Relaxed crystal structures

Ba2Sr2PdO5 (Immm), relaxed in r2SCAN:
{"group": "Immm", "cell": {"a": 3.994, "b": 3.683, "c": 23.908}, "sites": [["Pd", "2a", 0, 0, 0], ["O", "2b", 0.5, 0, 0], ["O", "4i", 0, 0, 0.0851], ["O", "4i", 0, 0, 0.3137], ["Sr", "4i", 0, 0, 0.4214], ["Ba", "4i", 0, 0, 0.1918]]}

SrAl2GeO6 (Cmcm), relaxed in r2SCAN:
{"group": "Cmcm", "cell": {"a": 8.491, "b": 4.895, "c": 11.786}, "sites": [["Ge", "4a", 0, 0, 0], ["Al", "8e", 0.3316, 0, 0], ["Sr", "4c", 0, 0.3413, 0.25], ["O", "8f", 0, 0.6657, 0.0843], ["O", "16h", 0.1643, 0.1675, 0.0839]]}

SrAl2SiO6 (Cmcm), relaxed in r2SCAN:
{"group": "Cmcm", "cell": {"a": 8.325, "b": 4.781, "c": 11.733}, "sites": [["Si", "4a", 0, 0, 0], ["Al", "8e", 0.3317, 0, 0], ["Sr", "4c", 0, 0.3431, 0.25], ["O", "8f", 0, 0.6799, 0.0828], ["O", "16h", 0.1575, 0.1599, 0.082]]}

SrAl2TiO6 (Cmcm), relaxed in r2SCAN:
{"group": "Cmcm", "cell": {"a": 8.576, "b": 4.967, "c": 11.785}, "sites": [["Ti", "4a", 0, 0, 0], ["Al", "8e", 0.3314, 0, 0], ["Sr", "4c", 0, 0.3434, 0.25], ["O", "8f", 0, 0.6573, 0.0846], ["O", "16h", 0.1684, 0.173, 0.0848]]}

SrMgGe2O6 (C2/c), relaxed in r2SCAN:
{"group": "C2/c", "cell": {"a": 10.224, "b": 9.265, "c": 5.49, "beta": 105.65}, "sites": [["Sr", "4e", 0, 0.3069, 0.25], ["Mg", "4e", 0, 0.9111, 0.25], ["Ge", "8f", 0.281, 0.0969, 0.2094], ["O", "8f", 0.1065, 0.0824, 0.1294], ["O", "8f", 0.3574, 0.2599, 0.306], ["O", "8f", 0.3549, 0.0194, 0.9787]]}
